Relaxed structures from a DFT study of Zr on W's site at the 1/2⟨111⟩ edge dislocation in W (Im-3m)

They can include metastable forms and reference structures, such as a clean host or a free molecule. Learned potentials proposed many of the starting structures, and made any amorphous part.

The defect in the dipole's cell (W608Zr), relaxed in PBEsol with the first 429 atoms held:
609
Lattice="39.8148 0 0 0.4843 31.2347 -2.5757 0 0 7.7272" pbc="T T T"
W 19.298 15.622 -1.289
W 0.711 15.689 -1.291
W 3.355 15.82 -1.294
W 16.659 15.759 -1.286
W 6.01 15.929 -1.294
W 14.012 15.882 -1.284
W 8.679 15.984 -1.291
W 11.351 15.967 -1.287
W 0.592 20.234 -1.29
W 3.272 20.339 -1.292
W 16.762 20.297 -1.286
W 5.967 20.417 -1.292
W 11.377 20.444 -1.288
W 14.076 20.389 -1.286
W 8.672 20.455 -1.29
W 0.388 24.712 -1.285
W 3.152 24.807 -1.289
W 16.925 24.777 -1.291
W 5.909 24.88 -1.291
W 8.663 24.918 -1.29
W 11.415 24.911 -1.289
W 14.168 24.861 -1.289
W 37.164 28.962 -1.287
W 40.011 29.091 -1.287
W 3.028 29.21 -1.289
W 17.08 29.177 -1.29
W 5.849 29.31 -1.29
W 14.257 29.289 -1.29
W 8.653 29.368 -1.291
W 11.45 29.361 -1.29
W 5.374 9.097 -0.057
W 7.901 9.272 -0.063
W 0.574 0.068 -0.001
W 17.627 0.074 -0.002
W 3.426 0.197 -0.001
W 14.772 0.211 -0.003
W 6.273 0.311 -0.003
W 11.928 0.324 0
W 9.102 0.365 -0.002
W 26.237 4.12 -0.001
W 29.012 4.095 0
W 31.789 4.123 0.001
W 23.455 4.192 0
W 34.573 4.195 0
W 20.657 4.295 0.002
W 37.372 4.295 -0.003
W 0.37 4.408 -0.006
W 17.84 4.415 0.005
W 3.21 4.536 -0.01
W 14.991 4.553 0.006
W 6.105 4.687 -0.01
W 12.079 4.715 -0.001
W 9.093 4.819 0
W 23.569 8.638 -0.002
W 26.292 8.576 -0.002
W 29.019 8.553 -0.001
W 31.748 8.574 0.001
W 34.474 8.634 0.002
W 20.855 8.729 0.001
W 37.193 8.722 -0.002
W 18.154 8.838 0.008
W 39.901 8.827 -0.008
W 2.76 8.949 -0.023
W 15.489 8.968 0.026
W 10.375 9.293 0.041
W 37.052 13.234 0.002
W 21.007 13.252 -0.003
W 18.364 13.384 -0.001
W 39.701 13.363 0
W 2.523 13.502 -0.004
W 15.731 13.528 0.002
W 5.157 13.643 -0.005
W 7.801 13.742 -0.004
W 13.098 13.666 0.002
W 10.452 13.753 0
W 39.592 17.923 -0.003
W 2.43 18.047 -0.005
W 5.097 18.148 -0.005
W 15.82 18.071 0.002
W 7.779 18.21 -0.003
W 10.468 18.217 0
W 13.151 18.166 0.002
W 39.41 22.452 0.003
W 2.308 22.552 -0.002
W 5.031 22.632 -0.004
W 15.933 22.578 -0.001
W 7.758 22.681 -0.003
W 10.486 22.687 -0.001
W 13.212 22.651 0
W 39.164 26.873 0.003
W 2.158 26.983 0
W 16.072 27.02 -0.002
W 4.952 27.076 -0.002
W 7.733 27.134 -0.003
W 10.508 27.145 -0.002
W 13.285 27.104 -0.001
W 21.919 31.124 0
W 36.119 31.087 -0.002
W 38.972 31.217 -0.001
W 12.895 9.13 0.063
W 7.845 6.914 1.249
W 25.276 1.925 1.288
W 28.078 1.872 1.288
W 30.875 1.887 1.288
W 22.458 2.027 1.288
W 33.685 1.962 1.288
W 36.509 2.071 1.286
W 19.623 2.152 1.289
W 39.346 2.193 1.285
W 2.385 2.325 1.284
W 16.77 2.29 1.288
W 13.895 2.44 1.286
W 5.261 2.468 1.286
W 8.141 2.579 1.282
W 11.014 2.568 1.288
W 28.098 6.325 1.287
W 30.85 6.332 1.288
W 22.591 6.436 1.289
W 25.346 6.362 1.287
W 33.605 6.383 1.288
W 19.829 6.534 1.292
W 36.365 6.465 1.286
W 17.058 6.646 1.3
W 39.13 6.564 1.281
W 2.091 6.674 1.271
W 4.908 6.789 1.259
W 14.248 6.765 1.31
W 11.331 6.902 1.325
W 25.418 10.831 1.284
W 28.12 10.79 1.286
W 30.826 10.796 1.288
W 33.528 10.847 1.29
W 22.728 10.913 1.284
W 36.219 10.936 1.29
W 20.054 11.022 1.287
W 38.894 11.047 1.287
W 17.401 11.149 1.293
W 1.731 11.175 1.279
W 4.355 11.326 1.27
W 14.775 11.3 1.302
W 6.958 11.479 1.267
W 9.565 11.543 1.288
W 12.173 11.461 1.306
W 38.766 15.598 1.287
W 1.592 15.734 1.284
W 17.539 15.714 1.289
W 14.896 15.844 1.292
W 4.239 15.86 1.281
W 12.24 15.945 1.29
W 6.899 15.955 1.283
W 9.57 15.986 1.287
W 1.483 20.271 1.284
W 4.169 20.369 1.283
W 6.868 20.435 1.285
W 12.278 20.431 1.289
W 14.973 20.361 1.29
W 9.574 20.457 1.287
W 1.309 24.746 1.289
W 4.072 24.835 1.286
W 15.086 24.836 1.286
W 6.828 24.898 1.285
W 9.58 24.921 1.286
W 12.332 24.899 1.287
W 38.115 29.006 1.289
W 1.141 29.131 1.288
W 18.025 29.135 1.285
W 3.97 29.246 1.286
W 6.786 29.336 1.285
W 12.383 29.343 1.285
W 15.196 29.255 1.286
W 9.586 29.374 1.285
W 3.644 8.994 2.544
W 6.228 9.16 2.504
W 8.746 9.3 2.54
W 18.579 0.028 2.575
W 1.525 0.112 2.575
W 4.377 0.238 2.574
W 15.724 0.166 2.573
W 7.218 0.338 2.571
W 12.874 0.291 2.574
W 10.042 0.362 2.574
W 27.163 4.106 2.575
W 29.937 4.099 2.576
W 32.716 4.143 2.576
W 24.384 4.164 2.575
W 35.505 4.226 2.575
W 21.591 4.258 2.577
W 38.308 4.331 2.572
W 1.313 4.449 2.568
W 18.781 4.373 2.579
W 15.946 4.505 2.583
W 4.167 4.583 2.566
W 7.089 4.737 2.574
W 13.058 4.661 2.581
W 10.076 4.81 2.566
W 24.476 8.614 2.573
W 27.2 8.563 2.574
W 29.928 8.555 2.576
W 32.656 8.59 2.577
W 21.758 8.696 2.575
W 35.381 8.661 2.577
W 19.052 8.8 2.581
W 38.098 8.755 2.572
W 0.982 8.865 2.564
W 16.375 8.921 2.593
W 13.754 9.07 2.625
W 11.222 9.255 2.642
W 35.28 13.158 2.579
W 19.244 13.339 2.574
W 37.936 13.276 2.577
W 0.766 13.408 2.574
W 16.608 13.479 2.577
W 3.401 13.55 2.571
W 13.976 13.623 2.578
W 6.037 13.683 2.571
W 11.336 13.732 2.577
W 8.685 13.758 2.573
W 0.66 17.966 2.572
W 16.705 18.033 2.577
W 3.317 18.084 2.57
W 14.043 18.138 2.578
W 5.99 18.174 2.571
W 8.675 18.219 2.573
W 11.364 18.205 2.576
W 0.498 22.487 2.577
W 16.838 22.548 2.574
W 3.215 22.581 2.572
W 14.12 22.63 2.576
W 5.939 22.653 2.572
W 8.667 22.688 2.573
W 11.395 22.68 2.575
W 40.102 26.911 2.577
W 3.09 27.016 2.574
W 17.005 26.986 2.572
W 5.88 27.1 2.573
W 8.658 27.144 2.573
W 11.433 27.137 2.574
W 14.212 27.08 2.574
W 37.07 31.13 2.574
W 20.015 31.216 2.575
W 3.022 6.712 3.841
W 5.87 6.835 3.829
W 5.223 11.382 3.842
W 7.826 11.514 3.846
W 26.212 1.9 3.864
W 29.01 1.869 3.864
W 31.81 1.906 3.864
W 23.399 1.989 3.863
W 34.625 1.996 3.863
W 20.57 2.109 3.864
W 37.454 2.111 3.861
W 0.48 2.236 3.86
W 17.724 2.243 3.864
W 3.342 2.372 3.86
W 14.856 2.39 3.862
W 6.223 2.512 3.862
W 11.973 2.532 3.86
W 9.099 2.584 3.859
W 26.263 6.345 3.862
W 29.015 6.322 3.863
W 31.768 6.345 3.864
W 23.51 6.408 3.863
W 34.524 6.407 3.863
W 20.75 6.499 3.866
W 37.286 6.497 3.86
W 0.238 6.599 3.854
W 17.984 6.607 3.872
W 15.193 6.724 3.884
W 8.96 6.919 3.85
W 12.319 6.864 3.899
W 26.318 10.813 3.861
W 29.022 10.786 3.862
W 31.728 10.808 3.864
W 23.624 10.882 3.859
W 34.427 10.874 3.866
W 20.943 10.983 3.861
W 37.113 10.971 3.865
W 18.283 11.105 3.866
W 39.78 11.088 3.86
W 2.609 11.222 3.852
W 15.648 11.246 3.874
W 13.041 11.413 3.883
W 10.437 11.53 3.874
W 37.005 15.508 3.865
W 39.646 15.643 3.862
W 18.419 15.668 3.863
W 2.473 15.778 3.858
W 15.778 15.802 3.867
W 5.124 15.897 3.857
W 13.127 15.916 3.867
W 7.788 15.974 3.86
W 10.46 15.981 3.864
W 39.518 20.195 3.863
W 2.377 20.306 3.859
W 15.868 20.331 3.865
W 5.068 20.395 3.859
W 7.77 20.447 3.861
W 13.178 20.412 3.865
W 10.476 20.453 3.863
W 39.28 24.678 3.868
W 2.231 24.778 3.863
W 16.005 24.808 3.861
W 4.99 24.859 3.861
W 7.746 24.911 3.861
W 10.498 24.919 3.862
W 13.25 24.882 3.862
W 39.063 29.049 3.864
W 18.971 29.092 3.86
W 2.086 29.171 3.863
W 16.137 29.217 3.861
W 4.91 29.28 3.861
W 13.319 29.319 3.861
W 7.72 29.356 3.861
W 10.518 29.371 3.861
W 16.676 0.12 5.149
W 5.325 0.277 5.149
W 13.822 0.253 5.149
W 8.161 0.356 5.148
W 36.438 4.259 5.149
W 39.246 4.369 5.146
W 2.259 4.491 5.142
W 5.133 4.634 5.141
W 11.078 4.768 5.137
W 25.384 8.593 5.149
W 39.001 8.79 5.146
W 1.873 8.905 5.135
W 4.513 9.043 5.108
W 7.064 9.223 5.073
W 20.125 13.295 5.148
W 1.645 13.455 5.149
W 4.278 13.598 5.146
W 6.918 13.717 5.147
W 38.711 17.879 5.149
W 1.544 18.008 5.147
W 4.206 18.118 5.146
W 6.884 18.195 5.147
W 4.122 22.608 5.147
W 6.848 22.669 5.148
W 17.939 26.949 5.147
W 6.806 27.119 5.148
W 9.583 27.148 5.149
W 15.141 27.052 5.149
W 39.438 0.025 5.15
W 2.475 0.155 5.151
W 10.984 0.347 5.151
W 25.311 4.14 5.151
W 28.088 4.098 5.151
W 30.863 4.108 5.152
W 22.524 4.224 5.152
W 33.644 4.167 5.151
W 19.72 4.334 5.154
W 16.896 4.459 5.158
W 14.028 4.606 5.156
W 8.095 4.783 5.159
W 28.11 8.556 5.15
W 30.838 8.562 5.152
W 33.565 8.611 5.153
W 22.663 8.666 5.15
W 36.287 8.69 5.151
W 19.952 8.763 5.154
W 17.263 8.878 5.163
W 14.616 9.017 5.187
W 12.057 9.2 5.225
W 9.556 9.3 5.156
W 36.167 13.195 5.154
W 38.819 13.319 5.152
W 17.486 13.431 5.151
W 14.854 13.577 5.154
W 12.218 13.703 5.154
W 9.568 13.762 5.15
W 17.589 17.992 5.153
W 14.932 18.106 5.154
W 9.572 18.221 5.15
W 12.259 18.189 5.153
W 1.403 22.52 5.151
W 15.027 22.606 5.151
W 9.577 22.69 5.15
W 12.304 22.668 5.151
W 38.225 26.834 5.155
W 1.223 26.947 5.152
W 4.022 27.047 5.15
W 12.358 27.123 5.15
W 35.168 31.045 5.15
W 20.968 31.17 5.151
W 38.021 31.173 5.15
W 27.145 1.883 6.44
W 29.943 1.875 6.44
W 32.746 1.932 6.439
W 24.338 1.955 6.439
W 35.567 2.032 6.438
W 21.515 2.067 6.44
W 18.675 2.197 6.44
W 38.399 2.151 6.436
W 1.431 2.28 6.436
W 15.814 2.339 6.439
W 4.301 2.42 6.437
W 12.933 2.49 6.436
W 7.182 2.55 6.436
W 10.057 2.582 6.439
W 27.181 6.332 6.438
W 29.933 6.325 6.439
W 24.428 6.383 6.439
W 32.686 6.362 6.44
W 35.444 6.435 6.438
W 21.671 6.467 6.441
W 38.208 6.53 6.435
W 1.163 6.636 6.426
W 18.907 6.569 6.446
W 3.961 6.749 6.413
W 6.849 6.882 6.393
W 27.219 10.799 6.437
W 29.924 10.788 6.439
W 32.629 10.825 6.441
W 21.835 10.947 6.436
W 24.52 10.855 6.435
W 35.324 10.903 6.442
W 38.005 11.008 6.439
W 0.849 11.131 6.433
W 19.167 11.063 6.44
W 16.523 11.196 6.447
W 3.483 11.273 6.424
W 6.089 11.435 6.417
W 8.694 11.537 6.429
W 37.886 15.553 6.44
W 16.128 6.685 6.456
W 13.293 6.811 6.466
W 10.273 6.922 6.451
W 13.906 11.357 6.457
W 11.304 11.501 6.455
W 27.303 19.739 -1.3
W 29.912 19.7 -1.287
W 32.528 19.781 -1.271
W 24.702 19.894 -1.303
W 22.081 20.049 -1.297
W 35.127 19.958 -1.277
W 37.754 20.108 -1.284
W 19.432 20.181 -1.29
W 25.289 24.44 -1.318
W 34.619 24.487 -1.266
W 22.462 24.559 -1.307
W 37.43 24.607 -1.277
W 19.686 24.673 -1.296
W 28.529 28.672 -1.288
W 31.408 28.687 -1.285
W 25.644 28.773 -1.283
W 34.287 28.814 -1.287
W 22.769 28.911 -1.289
W 19.915 29.048 -1.291
W 31.696 24.345 -1.247
W 28.241 24.424 -1.226
W 26.568 22.063 -0.064
W 29.022 13.021 -0.002
W 31.712 13.044 0.001
W 23.664 13.138 -0.005
W 26.337 13.057 -0.004
W 34.391 13.12 0.002
W 26.387 17.549 -0.009
W 29.036 17.476 -0.001
W 31.684 17.512 0.001
W 34.326 17.63 0.001
W 23.748 17.673 -0.006
W 21.115 17.815 -0.002
W 36.956 17.782 0
W 18.474 17.949 0.001
W 29.092 21.971 -0.013
W 23.991 22.232 -0.031
W 34.106 22.185 0.042
W 36.732 22.334 0.016
W 21.339 22.365 -0.016
W 18.645 22.479 -0.004
W 27.465 26.526 0.017
W 30.474 26.455 -0.001
W 33.443 26.592 0.007
W 24.544 26.651 -0.01
W 36.329 26.747 0.006
W 21.69 26.787 -0.009
W 18.873 26.91 -0.005
W 27.607 30.906 0
W 30.435 30.887 0.001
W 24.764 31.001 0.002
W 33.269 30.961 0.001
W 31.572 21.99 0.065
W 26.235 24.409 1.25
W 25.47 15.329 1.281
W 28.135 15.265 1.284
W 30.809 15.261 1.288
W 33.474 15.338 1.291
W 22.82 15.444 1.282
W 36.126 15.459 1.29
W 20.179 15.577 1.286
W 28.175 19.719 1.27
W 30.792 19.709 1.29
W 25.565 19.838 1.271
W 33.394 19.838 1.303
W 22.956 20.002 1.276
W 35.999 20.011 1.297
W 20.317 20.139 1.283
W 38.636 20.152 1.289
W 17.655 20.26 1.289
W 29.412 24.363 1.311
W 32.695 24.39 1.32
W 23.39 24.522 1.265
W 35.565 24.529 1.306
W 20.608 24.635 1.277
W 38.356 24.644 1.295
W 17.845 24.743 1.283
W 26.602 28.74 1.298
W 29.487 28.669 1.289
W 32.364 28.723 1.289
W 23.724 28.865 1.287
W 35.246 28.863 1.288
W 20.864 29.003 1.285
W 27.397 22.02 2.467
W 24.856 22.184 2.528
W 27.231 13.038 2.572
W 29.919 13.023 2.575
W 24.553 13.107 2.571
W 32.607 13.064 2.578
W 21.892 13.212 2.572
W 27.263 17.511 2.567
W 29.915 17.481 2.576
W 32.566 17.545 2.576
W 24.626 17.626 2.568
W 35.203 17.68 2.576
W 21.992 17.767 2.572
W 37.835 17.83 2.575
W 19.355 17.905 2.576
W 29.905 21.943 2.557
W 32.411 22.053 2.636
W 34.972 22.239 2.608
W 22.227 22.323 2.558
W 19.546 22.442 2.568
W 37.622 22.377 2.584
W 28.485 26.48 2.595
W 31.475 26.493 2.571
W 25.506 26.609 2.567
W 34.413 26.648 2.581
W 22.636 26.744 2.565
W 37.278 26.791 2.582
W 19.81 26.87 2.57
W 28.552 30.889 2.577
W 31.378 30.903 2.578
W 25.713 30.962 2.577
W 34.216 30.999 2.576
W 22.865 31.082 2.577
W 29.051 19.689 3.843
W 26.44 19.796 3.843
W 23.828 19.944 3.847
W 27.21 24.401 3.799
W 24.328 24.488 3.836
W 26.357 15.301 3.857
W 29.026 15.256 3.861
W 31.698 15.282 3.864
W 23.701 15.403 3.858
W 34.36 15.374 3.867
W 21.059 15.532 3.86
W 31.658 19.741 3.871
W 34.258 19.898 3.878
W 21.2 20.096 3.858
W 36.875 20.062 3.869
W 18.544 20.221 3.863
W 30.679 24.319 3.88
W 33.67 24.442 3.889
W 21.532 24.596 3.851
W 36.501 24.568 3.878
W 18.765 24.708 3.858
W 27.566 28.699 3.868
W 30.448 28.668 3.869
W 24.681 28.819 3.866
W 33.327 28.765 3.865
W 36.204 28.912 3.865
W 21.816 28.957 3.861
W 28.127 13.027 5.149
W 25.444 13.079 5.147
W 22.778 13.175 5.147
W 28.149 17.489 5.146
W 25.502 17.58 5.142
W 22.871 17.72 5.147
W 25.688 22.117 5.085
Zr 28.272 22.055 5.079
W 23.116 22.276 5.126
W 20.441 22.404 5.142
W 17.743 22.514 5.148
W 26.477 26.565 5.147
W 23.588 26.699 5.143
W 20.748 26.829 5.144
W 30.816 13.03 5.151
W 33.499 13.091 5.154
W 30.802 17.488 5.152
W 33.446 17.586 5.152
W 36.079 17.732 5.152
W 20.235 17.86 5.151
W 30.781 21.921 5.183
W 33.253 22.124 5.208
W 35.853 22.288 5.173
W 38.514 22.415 5.158
W 29.486 26.439 5.156
W 32.466 26.538 5.157
W 35.375 26.699 5.159
W 26.661 30.928 5.153
W 29.494 30.881 5.152
W 32.322 30.928 5.154
W 23.816 31.039 5.153
W 27.246 15.279 6.434
W 29.917 15.255 6.438
W 32.588 15.305 6.441
W 24.586 15.367 6.434
W 35.243 15.416 6.443
W 21.939 15.487 6.435
